Relaxed structures: amorphous SiO2/HfO2 with an oxide layer of 50% Tb and 50% Tl

Each slab has the added oxide between SiO2 below and HfO2 above. Learned potentials melted, quenched and relaxed it. DFT then relaxed only its middle, for up to 12 steps.

A slab (Hf24O104Si24Tb4Tl4), relaxed in r2SCAN:
160
Lattice="10.5 0 0 0 10.5 0 0 0 29" pbc="T T F"
O 5.563 3.87 5.101
O 8.309 4.967 5.115
O 2.836 3.386 5.335
O 0.028 6.51 5.375
O 0.514 9.245 5.491
O 0.252 3.848 5.599
O 1.137 1.319 5.793
Si 7.028 4.199 5.803
Si 9.777 5.136 5.837
O 6.629 0.207 5.996
O 9.182 0.542 6.014
O 7.637 2.713 6.011
Si 4.324 3.213 5.977
O 4.456 1.588 6.106
Si 1.472 2.885 6.072
Si 0.607 7.782 6.205
O 4.326 9.26 6.155
Si 0.201 0.11 6.326
Si 5.103 0.162 6.548
Si 7.81 1.194 6.511
O 2.194 7.564 6.523
O 6.644 5.121 7.098
Si 3.623 8.075 7.094
O 4.559 6.758 7.307
O 4.365 4.037 7.4
O 9.522 5.233 7.424
O 10.154 7.907 7.528
O 1.792 2.909 7.663
Si 5.218 5.362 7.866
O 0.399 10.289 7.947
O 7.838 1.337 8.113
O 5.194 0.178 8.155
O 3.38 8.829 8.519
Si 10.381 8.952 8.76
Si 9.531 4.795 8.971
Si 1.756 3.32 9.204
O 8.359 3.71 9.183
Si 4.437 9.78 9.26
O 0.342 4.012 9.426
O 5.574 5.629 9.425
Si 7.946 2.172 9.49
O 2.883 4.429 9.633
O 9.057 9.333 9.599
O 0.766 8.13 9.863
O 5.657 8.957 9.905
O 9.509 6.09 9.951
O 1.875 2.137 10.301
O 8.906 1.277 10.419
O 3.57 10.441 10.423
O 6.671 2.422 10.492
Si 0.168 6.906 10.797
Si 5.593 5.923 11.018
Si 8.918 10.241 10.958
Si 2.752 5.08 11.123
O 1.45 5.992 11.179
Si 6.133 8.923 11.439
O 4.053 5.946 11.51
O 6.273 7.288 11.634
O 6.422 4.745 11.742
O 7.525 9.701 11.654
Si 2.008 2.331 11.921
Si 6.968 3.221 11.89
Si 3.504 10.23 12.037
O 10.064 10.209 12.043
O 2.651 3.833 12.179
O 10.051 7.363 12.2
O 8.552 3.377 12.316
O 5.023 9.65 12.394
O 3.075 1.251 12.489
O 0.539 2.376 12.598
O 2.474 9.244 12.739
O 6.249 2.473 13.107
Si 9.774 3.04 13.384
Tl 8.2 6.281 13.429
Tb 0.48 8.96 13.423
O 10.21 4.374 14.167
O 9.204 1.958 14.511
Hf 7.014 2.156 14.879
O 2.208 1.907 15.039
Tl 2.723 4.224 14.956
O 6.222 0.472 15.407
O 0.229 9.909 15.416
Tl 6.415 8.6 15.624
O 7.635 3.882 15.75
O 5.271 2.866 15.92
O 9.629 7.311 15.933
Hf 0.527 1.419 15.962
Tb 4.021 0.937 16.105
Tl 2.564 7.802 16.134
Tb 9.639 5.095 16.205
O 4.316 9.251 16.9
O 0.41 3.339 16.986
Hf 9.894 8.882 17.131
Hf 6.179 4.067 17.243
O 1.897 0.857 17.32
O 5.23 5.786 17.282
O 9.776 0.577 17.54
O 0.986 5.793 17.801
O 7.937 9.204 17.831
O 8.105 5 17.971
O 1.191 8.91 18.12
O 4.666 0.935 18.179
O 7.296 2.347 18.444
O 4.671 3.725 18.709
Hf 8.065 0.403 18.9
Hf 0.948 3.987 18.864
O 9.771 7.634 18.949
Hf 4.503 9.323 18.871
O 3.22 7.604 19.032
Hf 0.97 0.684 19.075
Hf 4.524 5.973 19.172
Tb 7.764 7 19.216
O 5.704 7.7 19.189
O 2.17 2.457 19.34
Hf 1.18 7.12 19.268
O 9.995 2.516 19.385
Hf 8.339 3.691 19.485
Hf 4.084 2.078 19.564
O 2.587 5.185 19.792
O 6.302 10.291 19.806
O 2.869 10.418 19.825
O 9.902 5.024 19.875
O 6.475 5.076 19.879
O 9.736 10.309 19.883
O 1.039 1.198 21.441
O 4.544 1.196 21.441
O 8.043 1.2 21.442
O 1.048 6.448 21.455
O 4.547 6.447 21.455
O 8.05 6.453 21.461
O 1.043 3.921 21.646
O 4.546 3.921 21.643
O 8.046 3.925 21.649
O 1.048 9.168 21.638
O 4.546 9.166 21.639
O 8.047 9.171 21.647
Hf 2.796 5.036 21.935
Hf 6.296 5.039 21.94
Hf 9.796 5.039 21.942
Hf 2.797 10.285 21.921
Hf 6.295 10.284 21.925
Hf 9.798 10.287 21.923
Hf 1.043 2.446 23.029
Hf 4.544 2.446 23.028
Hf 8.043 2.446 23.03
Hf 1.049 7.702 23.036
Hf 4.547 7.7 23.037
Hf 8.049 7.703 23.043
O 2.794 1.153 23.393
O 6.293 1.152 23.397
O 9.791 1.152 23.398
O 2.799 6.405 23.41
O 6.297 6.405 23.415
O 9.804 6.406 23.418
O 2.794 3.594 23.458
O 6.293 3.594 23.462
O 9.794 3.593 23.464
O 2.797 8.85 23.457
O 6.295 8.848 23.458
O 9.801 8.849 23.457

A slab (Hf24O104Si24Tb4Tl4), relaxed in r2SCAN:
160
Lattice="10.5 0 0 0 10.5 0 0 0 29" pbc="T T F"
O 8.124 0.929 5.094
O 7.974 6.078 5.238
O 9.106 3.44 5.295
O 7.489 8.835 5.311
O 5.513 0.102 5.407
O 0.269 1.223 5.366
Si 9.298 1.867 5.732
Si 7.098 10.354 5.756
O 2.879 0.58 5.906
O 4.642 2.486 5.999
Si 8.251 4.642 6.017
O 5.643 7.14 6.031
Si 7.268 7.373 5.992
O 6.774 4.021 6.216
O 1.047 9.253 6.171
Si 1.318 0.357 6.287
Si 4.408 0.924 6.291
O 4.247 4.987 6.253
O 2.831 7.26 6.35
Si 5.257 3.793 6.685
Si 4.265 6.544 6.673
Si 1.547 7.996 7.077
O 7.22 0.104 7.368
O 9.171 1.807 7.352
O 9.016 5.047 7.406
O 0.276 7.023 7.36
O 8.074 7.434 7.425
O 1.049 0.831 7.824
O 4.71 0.629 7.881
Si 9.333 6.546 7.98
O 5.75 8.758 8.184
O 5.366 3.629 8.298
O 4.401 6.579 8.296
Si 6.03 10.327 8.421
Si 10.263 1.562 8.505
O 2.059 8.61 8.485
O 0.196 3.066 8.94
O 2.837 3.448 8.858
Si 5.083 7.693 9.236
Si 4.314 3.312 9.476
O 9.419 6.798 9.587
O 10.041 0.655 9.819
Si 1.52 3.342 9.813
O 6.45 0.282 9.915
O 4.362 1.823 10.138
O 4.035 8.549 10.146
Si 2.412 8.562 10.066
O 6.088 6.935 10.225
O 1.418 4.72 10.573
O 4.597 4.292 10.732
O 1.608 2.05 10.822
O 1.927 9.967 10.796
Si 0.766 0.662 10.905
O 1.937 7.257 10.883
Si 5.582 1.191 10.973
Si 9.486 7.227 11.167
O 6.395 2.489 11.55
O 10.046 8.715 11.499
Si 1.443 5.88 11.69
Si 6.534 6.674 11.764
O 8.033 7.246 11.845
Si 5.556 3.853 11.99
O 10.366 6.165 11.999
O 5.116 0.209 12.161
O 6.568 5.106 12.159
O 0.082 0.588 12.352
O 5.732 7.581 12.818
Si 10.197 9.567 12.935
O 2.248 5.484 12.993
O 4.722 3.543 13.303
Tb 6.561 9.486 13.39
Tb 3.106 10.324 13.377
O 1.078 9.255 13.723
O 8.777 9.589 13.702
Tl 3.353 7.255 13.94
O 3.008 1.493 14.688
O 4.922 9.871 14.714
Hf 3.796 3.379 15.075
O 4.236 5.421 15.465
Tl 0.327 0.608 15.808
Tl 0.759 5.544 15.899
Tl 7.328 5.984 16.046
O 5.163 2.595 16.17
Tb 4.109 0.458 16.427
O 2.317 3.589 16.534
O 2.256 9.841 16.618
Si 4.076 6.202 16.87
O 2.691 7.014 16.981
O 5.293 7.261 17.093
O 4.208 5.052 18.087
Hf 2.045 8.642 18.191
O 3.772 1.888 18.275
O 0.423 2.014 18.302
O 7.689 1.95 18.292
Tb 5.794 3.13 18.326
O 7.678 4.543 18.258
O 7.666 7.213 18.342
O 0.374 7.315 18.271
O 4.213 9.602 18.348
O 0.402 4.546 18.425
O 7.54 9.718 18.369
O 0.258 9.796 18.358
Hf 2.085 3.148 18.496
Hf 5.949 8.468 18.66
Hf 9.236 3.156 18.818
Hf 9.25 8.423 18.86
O 2.466 6.996 19.735
Hf 0.626 5.944 19.838
Hf 0.504 0.6 19.914
Hf 3.941 0.561 19.892
Hf 7.481 0.62 19.886
Hf 7.529 5.769 19.874
O 5.707 1.621 19.968
Hf 4.037 5.772 20.008
O 5.681 6.971 19.96
O 2.195 1.721 20.143
O 2.342 4.44 20.226
O 9.316 6.931 20.238
O 2.214 9.678 20.159
O 9.266 1.72 20.252
O 5.769 4.448 20.313
O 9.172 4.412 20.392
O 5.818 9.638 20.381
O 9.224 9.682 20.414
O 0.509 0.304 22.016
O 4.008 0.311 22.013
O 7.509 0.311 22.015
O 0.512 5.554 22.02
O 4.009 5.562 22.018
O 7.508 5.564 22.02
O 0.511 3.028 22.21
O 4.01 3.036 22.213
O 7.513 3.037 22.208
O 0.509 8.278 22.201
O 4.01 8.285 22.215
O 7.508 8.285 22.213
Hf 2.259 4.15 22.503
Hf 5.761 4.154 22.498
Hf 9.263 4.152 22.502
Hf 2.258 9.398 22.494
Hf 5.759 9.402 22.5
Hf 9.26 9.4 22.496
Hf 0.509 1.561 23.601
Hf 4.008 1.563 23.599
Hf 7.51 1.567 23.597
Hf 0.509 6.815 23.599
Hf 4.009 6.813 23.604
Hf 7.509 6.817 23.605
O 2.258 0.268 23.966
O 5.756 0.273 23.97
O 9.258 0.271 23.968
O 2.257 2.71 24.031
O 5.762 2.714 24.023
O 9.26 2.713 24.028
O 2.262 5.521 23.974
O 5.758 5.523 23.972
O 9.26 5.523 23.973
O 2.254 7.963 24.026
O 5.76 7.965 24.032
O 9.263 7.965 24.024

A slab (Hf24O104Si24Tb4Tl4), relaxed in r2SCAN:
160
Lattice="10.5 0 0 0 10.5 0 0 0 29" pbc="T T F"
O 7.371 4.934 5.309
O 4.651 5.591 5.281
O 2.756 3.813 5.517
O 6.246 7.569 5.496
O 1.428 1.684 5.556
O 9.384 2.866 5.551
O 9.777 0.232 5.821
Si 6.162 5.963 5.798
O 4.251 1.66 5.983
Si 10.389 1.69 6.125
Si 8.045 3.649 6.138
Si 3.29 5.213 6.1
O 2.093 6.323 6.112
O 6.211 10.37 6.122
Si 2.782 2.344 6.205
O 6.855 2.518 6.161
O 8.3 8.687 6.269
Si 6.706 8.83 6.442
O 0.492 8.458 6.459
Si 5.757 1.38 6.596
Si 9.676 9.382 6.705
Si 1.117 7.121 7.151
O 6.214 5.723 7.404
O 8.59 4.231 7.577
O 3.717 4.89 7.63
O 10.267 6.33 7.637
O 10.495 1.789 7.756
O 2.528 2.356 7.824
O 6.161 8.542 7.939
O 5.701 1.542 8.209
O 9.468 9.701 8.275
O 0.676 4.146 8.441
Si 9.78 4.975 8.403
Si 5.046 5.304 8.435
O 2.06 7.514 8.422
Si 1.121 2.605 8.598
O 3.877 9.384 9.062
Si 5.129 8.31 9.157
O 5.585 4.068 9.302
O 4.756 6.706 9.254
O 1.224 10.084 9.538
Si 5.679 2.453 9.571
Si 10.212 9.448 9.684
Si 1.531 7.313 9.942
O 9.43 5.204 9.992
O -0.001 7.869 9.959
O 1.359 2.204 10.133
Si 2.69 9.685 10.144
O 4.412 2.115 10.48
O 6.991 2.21 10.466
O 1.499 5.806 10.45
O 5.87 8.691 10.524
O 9.454 2.179 10.872
O 2.455 8.234 10.884
O 9.318 9.91 10.936
Si 0.12 5.291 11.136
O 3.016 0.182 11.336
Si 0.445 2.348 11.475
Si 8.055 2.231 11.689
Si 4.133 1.271 11.842
O 0.507 3.93 11.87
Tl 7.013 5.601 11.966
Si 5.791 9.25 12.035
O 5.446 0.323 12.117
O 10.215 6.291 12.34
Si 8.647 9.913 12.431
O 7.313 8.943 12.554
O 8.097 0.92 12.664
O 7.927 3.454 12.72
O 0.803 1.601 12.829
O 4.773 8.399 12.934
O 3.658 2.142 13.063
Tl 1.563 9.592 13.526
O 9.537 9.31 13.59
Si 0.073 5.936 13.918
O 1.353 5.021 14.211
Tb 2.023 2.928 14.396
O 9.149 5.429 14.506
O 6.441 6.241 14.697
O 0.353 7.299 14.745
O 3.902 6.004 14.816
Hf 5.013 7.721 14.766
Tb 8.378 7.664 14.818
Tb 8.737 3.342 14.952
Hf 5.25 4.635 15.53
O 6.491 8.806 15.555
O 0.232 2.911 15.75
O 3.696 3.417 15.822
O 6.782 3.427 15.828
Tb 2.076 6.545 15.945
O 3.602 8.226 16.111
Tl 10.421 10.179 16.244
O 8.73 8.141 16.799
O 8.842 3.832 17.342
O 8.329 0.253 17.435
O 1.991 4.881 17.489
O 5.257 4.973 17.501
Hf 7.076 9.126 17.497
O 1.919 2.304 17.735
O 1.977 10.194 17.709
O 5.337 2.311 17.825
Hf 0.279 3.53 17.807
O 5.158 9.956 17.784
O 1.647 7.473 17.949
Hf 3.592 3.331 17.994
Hf 7.013 3.489 18.061
Hf 3.355 8.86 18.06
O 6.556 7.438 18.494
O 10.377 2.01 19.06
Tl 9.305 7.15 19.148
Hf 8.849 0.688 19.317
Hf 5.324 0.836 19.272
Hf 1.755 0.871 19.262
Hf 1.995 6 19.256
Hf 5.42 6.108 19.29
O 3.753 7.245 19.286
O 7.261 2.019 19.373
O 3.575 1.955 19.528
O 0.375 4.753 19.547
O 3.613 4.697 19.632
O 6.9 4.721 19.643
O 7.122 9.934 19.672
O 0.054 10.047 19.761
O 3.545 9.988 19.789
O 1.847 0.661 21.392
O 5.341 0.66 21.386
O 8.85 0.663 21.384
O 1.847 5.91 21.388
O 5.345 5.911 21.388
O 8.848 5.914 21.386
O 1.845 3.388 21.582
O 5.342 3.389 21.577
O 8.844 3.391 21.579
O 1.847 8.637 21.58
O 5.343 8.639 21.584
O 8.847 8.643 21.58
Hf 0.094 4.508 21.872
Hf 3.594 4.509 21.873
Hf 7.094 4.508 21.871
Hf 0.098 9.759 21.873
Hf 3.595 9.757 21.877
Hf 7.095 9.756 21.871
Hf 1.845 1.924 22.974
Hf 5.343 1.923 22.967
Hf 8.845 1.922 22.966
Hf 1.845 7.173 22.971
Hf 5.345 7.172 22.972
Hf 8.846 7.175 22.968
O 0.095 0.633 23.343
O 3.596 0.634 23.346
O 7.096 0.633 23.337
O 0.095 5.885 23.34
O 3.594 5.883 23.343
O 7.096 5.883 23.34
O 0.092 3.074 23.397
O 3.595 3.075 23.399
O 7.092 3.072 23.393
O 0.096 8.326 23.398
O 3.593 8.324 23.404
O 7.095 8.324 23.397

A slab (Hf24O104Si24Tb4Tl4), relaxed in r2SCAN:
160
Lattice="10.5 0 0 0 10.5 0 0 0 29" pbc="T T F"
O 0.847 8.879 5.049
O 0.932 1.259 5.264
O 0.265 6.257 5.376
O 2.784 7.264 5.391
Si 1.23 7.497 5.819
Si 0.783 10.255 5.9
O 1.045 3.868 5.969
O 8.918 4.305 6.038
O 5.348 8.243 6.001
O 4.71 5.647 6.129
Si 4.135 7.156 6.248
Si 10.377 4.962 6.282
Si 1.398 2.364 6.393
O 9.794 10.191 6.496
O 8.168 1.87 6.619
O 2.973 2.084 6.695
O 4.761 0.127 6.785
O 6.418 3.913 6.816
O 2.071 10.156 6.918
Si 7.937 3.423 6.993
O 7.31 9.97 7.001
Si 5.804 9.42 7.069
Si 8.584 0.428 7.243
Si 3.33 0.616 7.325
Si 5.347 4.935 7.444
O 1.03 7.616 7.448
O 0.608 2.029 7.774
O 10.328 5.417 7.845
O 3.703 7.353 7.807
O 4.253 4.157 8.354
O 5.888 6.121 8.467
O 8.192 3.64 8.566
Si 0.256 6.779 8.613
O 5.713 8.797 8.573
O 9.165 0.664 8.765
O 3.46 0.611 8.932
Si 4.938 7.411 8.863
Si 10.465 1.539 9.172
O 9.565 7.664 9.207
Si 4.082 3.493 9.815
O 1.41 6.653 9.78
O 2.574 2.862 9.856
O 5.154 2.264 9.996
O 1.052 0.732 10.075
Si 2.576 1.252 10.124
O 10.019 2.799 10.11
Si 8.421 3.179 10.099
O 4.082 7.371 10.222
O 7.871 9.182 10.478
Si 8.968 7.997 10.684
O 7.721 1.863 10.756
Si 2.556 7.263 10.801
O 8.085 6.697 11.064
O 4.284 4.316 11.175
O 7.996 4.294 11.151
O 5.627 10.269 11.171
Si 5.042 1.278 11.293
O 3.422 1.052 11.51
O 2.158 8.476 11.738
Si 6.991 9.61 11.731
O 9.903 8.322 11.916
O 2.58 6.029 11.952
Si 8.468 5.519 12.097
O 5.231 6.363 12.276
Si 7.51 1.803 12.396
Si 3.988 5.321 12.416
O 5.853 1.972 12.529
O 9.988 5.362 12.574
O 7.717 0.187 12.734
Tl 0.436 3.017 12.811
O 6.793 8.413 12.834
Tb 0.741 7.156 13.131
O 8.437 2.702 13.27
Si 6.255 6.925 13.359
O 7.555 5.892 13.45
Tl 3.564 9.594 13.765
O 3.843 4.881 13.94
O 5.638 7.235 14.776
O 2.245 7.789 14.871
Tb 7.995 9.245 14.873
O 10.08 7.269 15.033
O 9.989 9.977 14.985
Tl 5.201 2.67 15.214
Tl 9.078 2.05 15.63
Tb 3.808 6.346 15.708
O 7.002 0.33 15.945
Hf 0.73 8.825 15.908
Tb 8.666 5.756 16.031
O 7.293 3.92 16.246
O 2.042 10.355 16.273
O 7.777 7.741 16.442
O 2.559 5.154 16.949
O 10.255 5.238 17.617
O 5.161 6.161 17.651
O 5.405 2.245 17.81
O 0.213 2.28 17.825
O 5.326 9.17 17.829
O 0.271 9.258 17.812
Hf 6.535 0.407 17.884
O 2.687 2.3 17.868
Hf 1.471 0.618 17.978
Hf 1.502 4.009 18.086
O 7.694 5.699 18.079
Hf 6.891 3.76 18.212
Hf 6.794 7.587 18.193
O 7.918 1.9 18.345
O 7.886 9.612 18.544
O 3.04 7.54 19.123
O 2.912 0.261 19.326
Hf 4.101 2.294 19.349
Hf 4.103 5.883 19.342
Hf 9.373 5.724 19.407
Hf 9.525 2.345 19.463
O 2.968 4.182 19.507
Hf 9.61 9.004 19.454
Hf 4.133 9.148 19.46
O 8.263 7.455 19.614
O 8.297 3.958 19.703
O 0.027 0.477 19.812
O 5.46 0.526 19.831
O 5.478 3.985 19.773
O 0.313 3.984 19.882
O 0.217 7.358 19.912
O 5.513 7.472 19.929
O 4.337 2.225 21.531
O 9.584 2.223 21.527
O 4.332 5.717 21.533
O 9.581 5.717 21.535
O 4.335 9.216 21.534
O 9.583 9.214 21.533
O 1.609 2.219 21.728
O 6.86 2.218 21.723
O 1.607 5.718 21.736
O 6.858 5.717 21.73
O 1.609 9.216 21.731
O 6.859 9.217 21.728
Hf 0.497 0.468 22.015
Hf 5.747 0.468 22.017
Hf 0.494 3.968 22.02
Hf 5.743 3.967 22.016
Hf 0.494 7.467 22.023
Hf 5.744 7.465 22.017
Hf 3.081 2.219 23.115
Hf 8.331 2.219 23.112
Hf 3.08 5.716 23.12
Hf 8.329 5.716 23.118
Hf 3.08 9.216 23.118
Hf 8.329 9.216 23.116
O 1.934 0.469 23.541
O 4.374 0.47 23.487
O 7.184 0.469 23.541
O 9.623 0.47 23.482
O 1.931 3.966 23.547
O 4.372 3.967 23.489
O 7.182 3.966 23.541
O 9.623 3.966 23.492
O 4.371 7.467 23.488
O 7.181 7.468 23.544
O 9.621 7.467 23.493
O 1.931 7.47 23.551
